Relaxed structures from a DFT study of the reaction Si-H* + Si(OEt)4 → Si-Si(OEt)3* + EtOH (ligand exchange on a hydrogen-ended surface) on Si(100)-(2×1), with one H on each dimer atom

They can include metastable forms and reference structures, such as a clean host or a free molecule. Learned potentials proposed many of the starting structures, and made any amorphous part.

A slab (C8H44O4Si57), relaxed in r2SCAN+rVV10 with the first 32 atoms held:
113
Lattice="10.8715 0 0 0 10.8715 0 0 0 30" pbc="T T F"
H 0.806 0.806 6.005
H 6.239 0.804 6
H 1.912 1.912 6.005
H 7.35 1.914 6
H 3.524 3.524 6.005
H 8.957 3.522 6
H 4.63 4.63 6.005
H 10.068 4.632 6
H 0.804 6.239 6
H 6.242 6.242 6.005
H 7.348 7.348 6.005
H 1.914 7.35 6
H 3.522 8.957 6
H 8.959 8.959 6.005
H 4.632 10.068 6
H 10.066 10.066 6.005
Si 0 0 6.928
Si 5.436 0 6.928
Si 2.718 2.718 6.928
Si 8.154 2.718 6.928
Si 0 5.436 6.928
Si 5.436 5.436 6.928
Si 2.718 8.154 6.928
Si 8.154 8.154 6.928
Si 4.077 1.359 8.287
Si 9.513 1.359 8.287
Si 1.359 4.077 8.287
Si 6.795 4.077 8.287
Si 4.077 6.795 8.287
Si 9.513 6.795 8.287
Si 1.359 9.513 8.287
Si 6.795 9.513 8.287
Si 8.131 0.023 9.643
Si 5.459 2.694 9.642
Si 10.847 2.742 9.644
Si 8.176 5.413 9.643
Si 2.695 5.46 9.643
Si 0.023 8.131 9.643
Si 5.413 8.176 9.645
Si 2.741 10.849 9.643
Si 1.359 1.359 10.916
Si 4.077 4.077 10.916
Si 6.795 6.793 10.92
Si 9.513 9.512 10.917
Si 6.793 1.358 11.083
Si 9.511 4.079 11.085
Si 1.36 6.797 11.084
Si 4.076 9.513 11.085
Si 0.001 0 12.231
Si 2.717 2.721 12.23
Si 5.436 5.432 12.235
Si 8.154 8.153 12.233
Si 5.435 -0.001 12.485
Si 8.15 2.718 12.483
Si 0 5.44 12.484
Si 2.718 8.154 12.488
Si 9.584 1.281 13.718
Si 4 1.439 13.721
Si 1.434 4.005 13.722
Si 6.715 4.147 13.73
Si 4.155 6.718 13.727
Si 9.439 6.875 13.729
Si 6.873 9.436 13.724
Si 1.279 9.589 13.728
Si 2.203 0.519 14.932
Si 0.499 2.216 14.933
Si 3.223 4.931 14.945
Si 7.652 5.936 14.941
Si 5.953 7.64 14.939
Si 8.653 10.371 14.943
Si 4.921 3.224 14.951
Si 10.358 8.67 14.952
H 2.568 0.169 16.334
H 0.135 2.586 16.333
H 5.279 2.836 16.347
H 2.842 5.31 16.34
H 8.03 5.553 16.334
H 5.582 8.002 16.334
H 10.748 8.294 16.345
H 8.255 10.766 16.317
H 7.882 2.417 16.742
H 4.941 9.983 17.282
H 2.695 8.904 17.415
C 8.087 2.677 17.783
H 8.991 3.288 17.813
H 8.908 7.424 17.907
H 3.937 7.819 18.064
H 9.079 0.815 18.224
H 7.251 3.274 18.154
H 6.527 6.692 18.215
C 3.421 8.769 18.22
C 4.411 9.911 18.241
O 7.812 9.075 18.326
H 3.903 10.867 18.402
O 7.045 0.689 18.623
C 8.265 1.434 18.621
C 8.305 7.798 18.738
C 7.196 6.821 19.068
H 2.883 8.715 19.168
H 7.623 5.847 19.32
O 5.338 9.705 19.307
Si 6.918 10.066 19.256
H 8.965 7.932 19.601
H 8.522 1.699 19.653
H 6.606 7.167 19.919
O 7.486 9.924 20.773
H 6.115 1.363 21.244
H 5.762 9.843 21.909
C 6.757 10.297 21.943
C 6.652 0.928 22.09
H 7.643 1.381 22.14
H 7.297 9.865 22.789
H 6.111 1.181 23.005

A slab (C8H44O4Si57), relaxed in r2SCAN+rVV10 with the first 32 atoms held:
113
Lattice="10.8715 0 0 0 10.8715 0 0 0 30" pbc="T T F"
H 0.806 0.806 6.005
H 6.239 0.804 6
H 1.912 1.912 6.005
H 7.35 1.914 6
H 3.524 3.524 6.005
H 8.957 3.522 6
H 4.63 4.63 6.005
H 10.068 4.632 6
H 0.804 6.239 6
H 6.242 6.242 6.005
H 7.348 7.348 6.005
H 1.914 7.35 6
H 3.522 8.957 6
H 8.959 8.959 6.005
H 4.632 10.068 6
H 10.066 10.066 6.005
Si 0 0 6.928
Si 5.436 0 6.928
Si 2.718 2.718 6.928
Si 8.154 2.718 6.928
Si 0 5.436 6.928
Si 5.436 5.436 6.928
Si 2.718 8.154 6.928
Si 8.154 8.154 6.928
Si 4.077 1.359 8.287
Si 9.513 1.359 8.287
Si 1.359 4.077 8.287
Si 6.795 4.077 8.287
Si 4.077 6.795 8.287
Si 9.513 6.795 8.287
Si 1.359 9.513 8.287
Si 6.795 9.513 8.287
Si 8.13 0.023 9.643
Si 5.459 2.694 9.643
Si 10.848 2.742 9.643
Si 8.177 5.412 9.644
Si 2.694 5.46 9.642
Si 0.023 8.131 9.643
Si 5.414 8.176 9.645
Si 2.742 10.848 9.643
Si 1.359 1.359 10.916
Si 4.076 4.078 10.914
Si 6.796 6.793 10.92
Si 9.512 9.513 10.917
Si 6.794 1.357 11.083
Si 9.512 4.077 11.085
Si 1.36 6.796 11.083
Si 4.077 9.512 11.085
Si 0 0.001 12.231
Si 2.718 2.72 12.23
Si 5.433 5.433 12.233
Si 8.154 8.155 12.235
Si 8.152 2.716 12.483
Si 0 5.439 12.483
Si 2.719 8.153 12.486
Si 5.437 10.87 12.486
Si 9.585 1.28 13.723
Si 4.002 1.438 13.72
Si 1.436 4.004 13.722
Si 6.714 4.147 13.723
Si 4.156 6.719 13.727
Si 9.44 6.875 13.727
Si 6.874 9.437 13.729
Si 1.28 9.588 13.723
Si 2.204 0.516 14.928
Si 0.503 2.215 14.934
Si 4.926 3.221 14.949
Si 3.227 4.927 14.944
Si 7.645 5.94 14.929
Si 5.949 7.643 14.944
Si 10.365 8.666 14.95
Si 8.661 10.366 14.95
H 2.571 0.161 16.33
H 0.143 2.583 16.336
H 5.292 2.831 16.343
H 2.848 5.305 16.339
H 8.012 5.558 16.321
H 5.592 7.996 16.349
H 10.762 8.293 16.341
H 8.274 10.757 16.331
H 8.101 2.79 16.652
H 4.906 10.25 17.062
C 8.214 3.068 17.703
H 9.046 3.77 17.784
H 9.017 7.166 17.782
H 7.3 3.575 18.021
H 3.836 8.228 18.08
H 2.731 9.612 18.131
C 4.82 10.139 18.149
H 9.392 1.341 18.225
O 7.372 0.944 18.417
C 8.474 1.846 18.548
C 3.676 9.219 18.509
H 4.66 0.271 18.562
O 6.035 9.581 18.648
H 7.562 7.154 18.787
C 8.654 7.175 18.81
O 8.713 9.594 18.866
Si 7.337 10.383 19.188
H 9.01 6.271 19.309
C 9.154 8.409 19.529
H 10.247 8.438 19.529
H 8.596 2.121 19.602
H 3.597 9.112 19.593
H 5.68 1.85 20.439
H 8.818 8.422 20.572
O 7.274 10.541 20.812
H 5.235 10.333 21.104
C 6.085 0.019 21.516
C 5.82 1.511 21.468
H 6.66 2.06 21.897
H 4.921 1.754 22.036
H 6.223 10.56 22.549

A slab (C8H44O4Si57), relaxed in r2SCAN+rVV10 with the first 32 atoms held:
113
Lattice="10.8715 0 0 0 10.8715 0 0 0 30" pbc="T T F"
H 0.806 0.806 6.005
H 6.239 0.804 6
H 1.912 1.912 6.005
H 7.35 1.914 6
H 3.524 3.524 6.005
H 8.957 3.522 6
H 4.63 4.63 6.005
H 10.068 4.632 6
H 0.804 6.239 6
H 6.242 6.242 6.005
H 7.348 7.348 6.005
H 1.914 7.35 6
H 3.522 8.957 6
H 8.959 8.959 6.005
H 4.632 10.068 6
H 10.066 10.066 6.005
Si 0 0 6.928
Si 5.436 0 6.928
Si 2.718 2.718 6.928
Si 8.154 2.718 6.928
Si 0 5.436 6.928
Si 5.436 5.436 6.928
Si 2.718 8.154 6.928
Si 8.154 8.154 6.928
Si 4.077 1.359 8.287
Si 9.513 1.359 8.287
Si 1.359 4.077 8.287
Si 6.795 4.077 8.287
Si 4.077 6.795 8.287
Si 9.513 6.795 8.287
Si 1.359 9.513 8.287
Si 6.795 9.513 8.287
Si 8.131 0.024 9.644
Si 5.459 2.695 9.644
Si 10.847 2.741 9.644
Si 8.177 5.411 9.642
Si 2.694 5.461 9.643
Si 0.023 8.131 9.644
Si 5.412 8.176 9.643
Si 2.741 10.849 9.642
Si 1.359 1.359 10.917
Si 4.077 4.079 10.915
Si 6.795 6.791 10.915
Si 9.514 9.514 10.919
Si 6.797 1.361 11.084
Si 9.511 4.077 11.085
Si 1.357 6.795 11.086
Si 4.075 9.513 11.083
Si 0.002 0.001 12.237
Si 2.716 2.722 12.228
Si 5.437 5.434 12.234
Si 8.153 8.15 12.228
Si 5.436 0.001 12.479
Si 8.156 2.719 12.49
Si 10.869 5.436 12.487
Si 2.716 8.156 12.485
Si 9.592 1.283 13.731
Si 4.002 1.44 13.714
Si 1.432 3.998 13.726
Si 6.719 4.155 13.733
Si 4.152 6.718 13.72
Si 9.435 6.875 13.726
Si 6.87 9.434 13.715
Si 1.282 9.589 13.732
Si 2.221 0.511 14.937
Si 4.92 3.23 14.941
Si 3.219 4.933 14.941
Si 7.645 5.951 14.947
Si 5.937 7.651 14.94
Si 8.655 10.361 14.934
Si 0.51 2.21 14.955
Si 10.36 8.662 14.951
H 2.643 0.133 16.317
H 0.136 2.593 16.35
H 5.278 2.853 16.341
H 2.845 5.31 16.337
H 8.029 5.575 16.341
H 5.544 8.034 16.329
H 10.728 8.278 16.346
H 8.267 10.735 16.319
H 7.265 1.857 17.278
H 0.198 0.13 17.403
H 7.638 8.804 17.625
H 8.804 3.644 18.118
H 1.363 9.922 18.183
C 7.62 1.861 18.314
O 8.757 1 18.366
H 6.851 6.58 18.398
C 0.61 10.692 18.372
H 2.019 1.44 18.476
H 7.137 3.93 18.645
H 8.9 7.992 18.563
C 7.901 8.436 18.625
C 7.995 3.261 18.743
H 6.812 1.465 18.94
C 1.22 1.008 19.083
C 6.885 7.421 19.093
H 5.891 7.867 19.146
O 10.453 10.069 19.137
H 0.468 1.781 19.258
O 7.925 9.531 19.542
Si 9.017 10.737 19.498
H 8.325 3.265 19.783
H 1.64 0.707 20.044
H 7.15 7.043 20.082
O 8.924 0.606 20.939
H 10.771 9.733 21.907
H 8.278 9.915 22.135
C 8.919 10.801 22.197
C 10.322 10.424 22.623
H 0.082 0.44 22.683
H 8.47 0.618 22.917
H 10.304 9.943 23.603

A slab (C8H44O4Si57), relaxed in r2SCAN+rVV10 with the first 32 atoms held:
113
Lattice="10.8715 0 0 0 10.8715 0 0 0 30" pbc="T T F"
H 0.806 0.806 6.006
H 6.239 0.804 6
H 1.912 1.912 6.006
H 7.35 1.914 6
H 3.524 3.524 6.006
H 8.957 3.522 6
H 4.63 4.63 6.006
H 10.068 4.632 6
H 0.804 6.239 6
H 6.242 6.242 6.006
H 7.348 7.348 6.006
H 1.914 7.35 6
H 3.522 8.957 6
H 8.959 8.959 6.006
H 4.632 10.068 6
H 10.066 10.066 6.006
Si 0 0 6.928
Si 5.436 0 6.928
Si 2.718 2.718 6.928
Si 8.154 2.718 6.928
Si 0 5.436 6.928
Si 5.436 5.436 6.928
Si 2.718 8.154 6.928
Si 8.154 8.154 6.928
Si 4.077 1.359 8.287
Si 9.513 1.359 8.287
Si 1.359 4.077 8.287
Si 6.795 4.077 8.287
Si 4.077 6.795 8.287
Si 9.513 6.795 8.287
Si 1.359 9.513 8.287
Si 6.795 9.513 8.287
Si 8.13 0.024 9.644
Si 5.46 2.694 9.642
Si 10.849 2.741 9.645
Si 8.177 5.412 9.643
Si 2.695 5.459 9.643
Si 0.023 8.132 9.644
Si 5.413 8.177 9.645
Si 2.741 10.849 9.644
Si 1.36 1.36 10.919
Si 4.078 4.076 10.915
Si 6.795 6.793 10.917
Si 9.512 9.514 10.918
Si 6.793 1.358 11.085
Si 9.512 4.077 11.085
Si 1.36 6.798 11.082
Si 4.076 9.514 11.085
Si 10.869 0.004 12.234
Si 2.723 2.717 12.233
Si 5.436 5.433 12.232
Si 8.153 8.153 12.232
Si 5.434 0 12.488
Si 8.151 2.718 12.485
Si 0.002 5.439 12.481
Si 2.717 8.155 12.486
Si 9.583 1.284 13.728
Si 4.004 1.439 13.733
Si 1.44 4.006 13.717
Si 6.715 4.149 13.727
Si 4.152 6.716 13.722
Si 9.441 6.874 13.724
Si 6.871 9.435 13.724
Si 1.279 9.591 13.725
Si 2.2 0.518 14.936
Si 0.505 2.222 14.932
Si 3.226 4.929 14.946
Si 7.651 5.94 14.935
Si 5.948 7.636 14.935
Si 10.361 8.666 14.946
Si 8.654 10.366 14.944
Si 4.93 3.226 14.959
H 2.545 0.158 16.341
H 0.158 2.61 16.331
H 2.841 5.313 16.337
H 8.022 5.577 16.335
H 5.577 7.979 16.337
H 10.746 8.288 16.34
H 8.266 10.729 16.333
H 5.311 2.853 16.354
H 8.014 2.922 16.638
H 5.808 10.078 17.315
H 3.511 9.109 17.431
H 9.106 1.843 17.513
H 4.612 0.482 17.569
C 8.289 2.561 17.636
H 8.405 8.194 17.698
C 5.068 10.469 18.026
H 9.563 4.236 18.077
O 7.142 1.895 18.16
C 4.027 9.422 18.341
C 8.714 3.712 18.521
H 7.894 4.424 18.642
C 8.112 8.205 18.75
H 7.024 8.265 18.804
H 4.49 8.542 18.792
O 8.41 10.605 18.822
H 3.288 9.819 19.039
H 8.429 7.262 19.203
O 5.716 10.858 19.239
Si 7.178 0.698 19.26
H 9.843 9.297 19.431
H 9.007 3.35 19.509
C 8.753 9.378 19.462
H 5.493 3.013 20.265
H 8.453 9.406 20.516
O 7.438 1.155 20.795
H 6.797 3.742 21.211
C 5.96 3.044 21.251
H 5.591 0.967 21.702
C 6.431 1.667 21.67
H 5.226 3.422 21.966
H 6.883 1.702 22.664

A slab (C6H38O3Si57), relaxed in r2SCAN+rVV10 with the first 32 atoms held:
104
Lattice="10.8715 0 0 0 10.8715 0 0 0 30" pbc="T T F"
H 0.806 0.806 6.005
H 6.239 0.804 6
H 1.912 1.912 6.005
H 7.35 1.914 6
H 3.524 3.524 6.005
H 8.957 3.522 6
H 4.63 4.63 6.005
H 10.068 4.632 6
H 0.804 6.239 6
H 6.242 6.242 6.005
H 7.348 7.348 6.005
H 1.914 7.35 6
H 3.522 8.957 6
H 8.959 8.959 6.005
H 4.632 10.068 6
H 10.066 10.066 6.005
Si 0 0 6.928
Si 5.436 0 6.928
Si 2.718 2.718 6.928
Si 8.154 2.718 6.928
Si 0 5.436 6.928
Si 5.436 5.436 6.928
Si 2.718 8.154 6.928
Si 8.154 8.154 6.928
Si 4.077 1.359 8.287
Si 9.513 1.359 8.287
Si 1.359 4.077 8.287
Si 6.795 4.077 8.287
Si 4.077 6.795 8.287
Si 9.513 6.795 8.287
Si 1.359 9.513 8.287
Si 6.795 9.513 8.287
Si 8.13 0.024 9.644
Si 5.459 2.694 9.644
Si 10.849 2.741 9.643
Si 8.177 5.412 9.644
Si 2.696 5.458 9.644
Si 0.021 8.131 9.643
Si 5.412 8.177 9.644
Si 2.744 10.848 9.641
Si 1.364 1.36 10.913
Si 4.078 4.076 10.919
Si 6.793 6.794 10.917
Si 9.513 9.515 10.917
Si 6.795 1.36 11.087
Si 9.509 4.073 11.085
Si 1.357 6.795 11.082
Si 4.078 9.514 11.085
Si 0.004 0.005 12.226
Si 2.717 2.719 12.234
Si 5.441 5.43 12.235
Si 8.147 8.16 12.23
Si 5.435 0.003 12.49
Si 8.155 2.712 12.492
Si 10.869 5.434 12.48
Si 2.715 8.155 12.482
Si 9.589 1.269 13.722
Si 3.998 1.437 13.73
Si 1.427 3.996 13.724
Si 6.72 4.147 13.735
Si 4.148 6.715 13.715
Si 9.432 6.874 13.711
Si 6.87 9.44 13.732
Si 1.28 9.593 13.722
Si 2.203 0.512 14.944
Si 0.496 2.209 14.949
Si 4.92 3.234 14.946
Si 3.215 4.932 14.937
Si 7.645 5.951 14.932
Si 5.937 7.64 14.932
Si 10.354 8.664 14.929
Si 8.649 10.373 14.969
H 2.584 0.135 16.339
H 0.137 2.592 16.346
H 5.28 2.872 16.346
H 2.841 5.315 16.332
H 8.019 5.614 16.338
H 5.562 7.985 16.335
H 10.754 8.249 16.306
H 5.447 10.394 16.556
O 8.113 1.919 16.962
Si 8.28 0.306 17.138
H 8.561 3.828 17.486
C 5.645 10.709 17.59
H 5.433 0.911 17.65
O 7.018 10.478 17.91
C 8.399 2.875 17.993
O 9.591 0.051 18.075
H 1.011 9.577 18.062
H 9.499 8.85 18.218
H 3.725 10.096 18.331
H 9.331 2.594 18.493
H 6.338 3.266 18.485
H 4.993 8.869 18.492
C 4.781 9.937 18.557
C 9.864 9.714 18.787
C 7.264 2.982 18.987
C 0.481 9.609 19.016
H 7.105 2.031 19.5
H 0.719 8.701 19.574
H 4.971 10.266 19.58
H 0.841 10.471 19.58
H 7.494 3.741 19.738
H 9.318 9.736 19.735

A slab (C6H38O3Si57), relaxed in r2SCAN+rVV10 with the first 32 atoms held:
104
Lattice="10.8715 0 0 0 10.8715 0 0 0 30" pbc="T T F"
H 0.806 0.806 6.005
H 6.239 0.804 6
H 1.912 1.912 6.005
H 7.35 1.914 6
H 3.524 3.524 6.005
H 8.957 3.522 6
H 4.63 4.63 6.005
H 10.068 4.632 6
H 0.804 6.239 6
H 6.242 6.242 6.005
H 7.348 7.348 6.005
H 1.914 7.35 6
H 3.522 8.957 6
H 8.959 8.959 6.005
H 4.632 10.068 6
H 10.066 10.066 6.005
Si 0 0 6.928
Si 5.436 0 6.928
Si 2.718 2.718 6.928
Si 8.154 2.718 6.928
Si 0 5.436 6.928
Si 5.436 5.436 6.928
Si 2.718 8.154 6.928
Si 8.154 8.154 6.928
Si 4.077 1.359 8.287
Si 9.513 1.359 8.287
Si 1.359 4.077 8.287
Si 6.795 4.077 8.287
Si 4.077 6.795 8.287
Si 9.513 6.795 8.287
Si 1.359 9.513 8.287
Si 6.795 9.513 8.287
Si 8.129 0.023 9.644
Si 5.461 2.693 9.643
Si 10.849 2.742 9.643
Si 8.178 5.411 9.642
Si 2.695 5.458 9.643
Si 0.021 8.133 9.645
Si 5.413 8.177 9.643
Si 2.742 10.848 9.643
Si 1.359 1.359 10.917
Si 4.079 4.075 10.914
Si 6.795 6.793 10.915
Si 9.508 9.515 10.921
Si 6.795 1.358 11.087
Si 9.512 4.076 11.084
Si 1.358 6.795 11.081
Si 4.079 9.514 11.084
Si 10.864 0.009 12.234
Si 2.722 2.716 12.23
Si 5.437 5.433 12.23
Si 8.15 8.15 12.234
Si 8.153 2.718 12.487
Si -0.001 5.438 12.482
Si 2.717 8.155 12.479
Si 5.438 10.87 12.491
Si 9.584 1.288 13.736
Si 4.002 1.434 13.73
Si 1.438 4.001 13.715
Si 6.72 4.155 13.726
Si 4.154 6.718 13.717
Si 9.436 6.873 13.727
Si 6.875 9.433 13.731
Si 1.276 9.588 13.712
Si 2.198 0.506 14.929
Si 0.512 2.217 14.94
Si 4.928 3.23 14.943
Si 3.224 4.931 14.936
Si 7.648 5.943 14.946
Si 5.942 7.638 14.941
Si 10.361 8.669 14.938
Si 8.656 10.373 14.959
H 2.55 0.12 16.327
H 0.188 2.605 16.341
H 5.309 2.865 16.34
H 2.844 5.309 16.331
H 8.018 5.571 16.344
H 5.547 7.984 16.338
H 10.757 8.291 16.327
H 5.014 0.072 16.511
Si 8.136 10.765 17.197
O 6.711 0.622 17.546
H 9.325 3.529 17.479
C 5.435 10.855 17.52
H 7.637 3.035 17.699
H 5.547 9.787 17.736
O 8.146 9.241 17.793
O 9.272 0.858 17.857
C 8.593 3.174 18.205
H 4.39 1.698 18.296
H 3.554 0.157 18.545
C 4.531 0.643 18.535
C 9.053 1.878 18.838
H 8.896 6.942 18.819
H 7.13 6.998 18.789
H 8.469 3.944 18.971
C 8.073 8.892 19.176
C 8.018 7.386 19.29
H 10.009 2.015 19.351
H 4.965 0.57 19.534
H 8.319 1.533 19.574
H 7.184 9.349 19.629
H 8.954 9.29 19.693
H 7.99 7.081 20.338

A slab (C6H38O3Si57), relaxed in r2SCAN+rVV10 with the first 32 atoms held:
104
Lattice="10.8715 0 0 0 10.8715 0 0 0 30" pbc="T T F"
H 0.806 0.806 6.005
H 6.239 0.804 6
H 1.912 1.912 6.005
H 7.35 1.914 6
H 3.524 3.524 6.005
H 8.957 3.522 6
H 4.63 4.63 6.005
H 10.068 4.632 6
H 0.804 6.239 6
H 6.242 6.242 6.005
H 7.348 7.348 6.005
H 1.914 7.35 6
H 3.522 8.957 6
H 8.959 8.959 6.005
H 4.632 10.068 6
H 10.066 10.066 6.005
Si 0 0 6.928
Si 5.436 0 6.928
Si 2.718 2.718 6.928
Si 8.154 2.718 6.928
Si 0 5.436 6.928
Si 5.436 5.436 6.928
Si 2.718 8.154 6.928
Si 8.154 8.154 6.928
Si 4.077 1.359 8.287
Si 9.513 1.359 8.287
Si 1.359 4.077 8.287
Si 6.795 4.077 8.287
Si 4.077 6.795 8.287
Si 9.513 6.795 8.287
Si 1.359 9.513 8.287
Si 6.795 9.513 8.287
Si 8.13 0.024 9.644
Si 5.459 2.694 9.644
Si 10.848 2.741 9.643
Si 8.177 5.413 9.644
Si 2.696 5.459 9.644
Si 0.021 8.131 9.643
Si 5.412 8.177 9.644
Si 2.744 10.848 9.641
Si 1.364 1.36 10.911
Si 4.079 4.076 10.918
Si 6.793 6.795 10.918
Si 9.513 9.515 10.918
Si 6.795 1.36 11.086
Si 9.509 4.074 11.085
Si 1.357 6.795 11.082
Si 4.078 9.514 11.085
Si 0.006 0.005 12.226
Si 2.717 2.719 12.232
Si 5.441 5.43 12.235
Si 8.147 8.161 12.232
Si 5.436 0.003 12.489
Si 8.156 2.713 12.492
Si 10.869 5.434 12.481
Si 2.715 8.155 12.482
Si 9.591 1.269 13.72
Si 3.998 1.437 13.727
Si 1.427 3.996 13.723
Si 6.72 4.147 13.736
Si 4.148 6.716 13.715
Si 9.431 6.874 13.714
Si 6.87 9.442 13.734
Si 1.28 9.592 13.722
Si 2.205 0.511 14.943
Si 0.499 2.208 14.948
Si 4.918 3.232 14.942
Si 3.215 4.932 14.935
Si 7.642 5.951 14.936
Si 5.935 7.642 14.933
Si 10.353 8.665 14.93
Si 8.65 10.375 14.969
H 2.589 0.137 16.338
H 0.145 2.591 16.345
H 5.274 2.866 16.343
H 2.841 5.314 16.331
H 8.013 5.613 16.342
H 5.558 7.99 16.335
H 10.751 8.249 16.308
H 5.5 10.432 16.572
O 8.166 1.946 16.94
Si 8.316 0.333 17.135
H 8.774 3.826 17.412
C 5.687 10.746 17.608
H 5.463 0.946 17.671
C 8.49 2.917 17.946
O 7.06 10.53 17.938
H 1.042 9.567 18.031
O 9.64 0.076 18.054
H 9.522 8.881 18.243
H 6.451 3.524 18.29
H 3.767 10.108 18.328
H 9.359 2.572 18.513
H 5.049 8.896 18.5
C 4.823 9.961 18.565
C 9.91 9.751 18.787
C 7.314 3.177 18.861
C 0.529 9.629 18.992
H 7.033 2.269 19.399
H 0.912 10.497 19.531
H 7.572 3.943 19.594
H 0.762 8.73 19.567
H 4.998 10.289 19.591
H 9.381 9.801 19.744

A slab (C6H38O3Si57), relaxed in r2SCAN+rVV10 with the first 32 atoms held:
104
Lattice="10.8715 0 0 0 10.8715 0 0 0 30" pbc="T T F"
H 0.806 0.806 6.006
H 6.239 0.804 6
H 1.912 1.912 6.006
H 7.35 1.914 6
H 3.524 3.524 6.006
H 8.957 3.522 6
H 4.63 4.63 6.006
H 10.068 4.632 6
H 0.804 6.239 6
H 6.242 6.242 6.006
H 7.348 7.348 6.006
H 1.914 7.35 6
H 3.522 8.957 6
H 8.959 8.959 6.006
H 4.632 10.068 6
H 10.066 10.066 6.006
Si 0 0 6.928
Si 5.436 0 6.928
Si 2.718 2.718 6.928
Si 8.154 2.718 6.928
Si 0 5.436 6.928
Si 5.436 5.436 6.928
Si 2.718 8.154 6.928
Si 8.154 8.154 6.928
Si 4.077 1.359 8.287
Si 9.513 1.359 8.287
Si 1.359 4.077 8.287
Si 6.795 4.077 8.287
Si 4.077 6.795 8.287
Si 9.513 6.795 8.287
Si 1.359 9.513 8.287
Si 6.795 9.513 8.287
Si 8.129 0.024 9.643
Si 5.46 2.693 9.644
Si 10.848 2.743 9.644
Si 8.176 5.414 9.645
Si 2.696 5.458 9.643
Si 0.021 8.13 9.643
Si 5.413 8.177 9.645
Si 2.744 10.849 9.642
Si 1.363 1.36 10.912
Si 4.08 4.076 10.917
Si 6.795 6.796 10.921
Si 9.51 9.513 10.916
Si 6.796 1.36 11.086
Si 9.509 4.077 11.087
Si 1.357 6.793 11.081
Si 4.077 9.515 11.086
Si 0 0.005 12.221
Si 2.718 2.719 12.232
Si 5.44 5.43 12.235
Si 8.148 8.162 12.238
Si 5.438 0.002 12.489
Si 8.155 2.714 12.491
Si 10.868 5.438 12.485
Si 2.714 8.153 12.479
Si 9.591 1.272 13.719
Si 4.001 1.437 13.726
Si 1.428 3.996 13.723
Si 6.721 4.147 13.735
Si 4.149 6.717 13.716
Si 9.434 6.879 13.725
Si 6.872 9.445 13.739
Si 1.274 9.589 13.711
Si 2.208 0.5 14.927
Si 0.509 2.199 14.938
Si 4.917 3.236 14.943
Si 3.214 4.934 14.935
Si 7.644 5.947 14.937
Si 5.94 7.64 14.935
Si 10.352 8.677 14.943
Si 8.644 10.389 14.978
H 2.575 0.104 16.32
H 0.166 2.557 16.341
H 5.268 2.877 16.346
H 2.84 5.313 16.332
H 8.012 5.603 16.342
H 5.567 7.971 16.341
H 10.768 8.272 16.319
H 5.482 0.41 16.468
O 8.03 1.987 16.885
Si 8.186 0.377 17.114
H 9.551 4.129 17.416
H 5.044 9.835 17.381
C 5.525 10.813 17.461
H 7.108 3.618 17.691
O 6.882 10.592 17.854
C 7.879 2.9 17.986
O 9.439 0.128 18.131
H 3.759 0.901 18.221
H 9.394 8.92 18.151
C 9.18 3.601 18.295
H 0.885 9.714 18.31
C 4.814 0.799 18.484
H 5.249 1.797 18.532
H 9.936 2.884 18.615
C 9.665 9.758 18.806
H 7.516 2.363 18.869
H 9.026 4.331 19.094
C 0.25 9.673 19.196
H 4.884 0.34 19.471
H 0.448 8.737 19.722
H 9.015 9.711 19.684
H 0.517 10.503 19.851

A slab (C6H38O3Si57), relaxed in r2SCAN+rVV10 with the first 32 atoms held:
104
Lattice="10.8715 0 0 0 10.8715 0 0 0 30" pbc="T T F"
H 0.806 0.806 6.005
H 6.239 0.804 6
H 1.912 1.912 6.005
H 7.35 1.914 6
H 3.524 3.524 6.005
H 8.957 3.522 6
H 4.63 4.63 6.005
H 10.068 4.632 6
H 0.804 6.239 6
H 6.242 6.242 6.005
H 7.348 7.348 6.005
H 1.914 7.35 6
H 3.522 8.957 6
H 8.959 8.959 6.005
H 4.632 10.068 6
H 10.066 10.066 6.005
Si 0 0 6.928
Si 5.436 0 6.928
Si 2.718 2.718 6.928
Si 8.154 2.718 6.928
Si 0 5.436 6.928
Si 5.436 5.436 6.928
Si 2.718 8.154 6.928
Si 8.154 8.154 6.928
Si 4.077 1.359 8.287
Si 9.513 1.359 8.287
Si 1.359 4.077 8.287
Si 6.795 4.077 8.287
Si 4.077 6.795 8.287
Si 9.513 6.795 8.287
Si 1.359 9.513 8.287
Si 6.795 9.513 8.287
Si 8.13 0.025 9.643
Si 5.461 2.693 9.643
Si 10.846 2.741 9.643
Si 8.176 5.414 9.646
Si 2.697 5.459 9.643
Si 0.021 8.131 9.642
Si 5.412 8.174 9.645
Si 2.745 10.847 9.642
Si 1.36 1.358 10.909
Si 4.082 4.078 10.916
Si 6.793 6.794 10.924
Si 9.513 9.516 10.916
Si 6.797 1.362 11.087
Si 9.507 4.073 11.086
Si 1.358 6.796 11.08
Si 4.079 9.512 11.086
Si 0.005 0.001 12.228
Si 2.714 2.721 12.221
Si 5.445 5.424 12.243
Si 8.144 8.169 12.234
Si 5.44 0.002 12.487
Si 8.154 2.714 12.498
Si 10.867 5.437 12.476
Si 2.715 8.154 12.484
Si 9.594 1.27 13.72
Si 3.996 1.438 13.708
Si 1.432 4.003 13.714
Si 4.151 6.715 13.715
Si 9.429 6.877 13.707
Si 6.878 9.453 13.745
Si 1.279 9.589 13.728
Si 6.72 4.141 13.755
Si 2.215 0.513 14.934
Si 0.508 2.213 14.931
Si 4.906 3.216 14.946
Si 3.217 4.931 14.935
Si 7.649 5.956 14.939
Si 5.936 7.648 14.932
Si 10.352 8.657 14.938
Si 8.661 10.383 14.987
H 2.603 0.145 16.33
H 0.143 2.595 16.327
H 5.214 2.806 16.344
H 2.833 5.313 16.328
H 8.052 5.632 16.341
H 5.54 7.995 16.329
H 10.742 8.227 16.314
O 8.077 2.002 16.841
Si 8.13 0.39 17.106
H 0.031 10.814 17.054
H 7.11 3.747 17.24
O 6.667 10.846 17.698
C 7.587 2.946 17.807
H 4.39 9.491 17.851
H 9.492 3.922 18.028
H 6.782 8.811 18.094
C 10.617 10.678 18.107
O 9.204 10.81 18.257
H 6.817 2.473 18.425
H 0.009 9.653 18.379
C 6.409 9.733 18.556
H 0.299 1.819 18.652
C 8.707 3.5 18.658
C 4.92 9.643 18.793
H 1.563 0.609 18.907
C 0.489 0.795 18.974
H 4.553 10.566 19.246
H 9.142 2.724 19.287
H 8.323 4.293 19.305
H 4.691 8.811 19.46
H 6.95 9.873 19.496
H 0.182 0.693 20.017
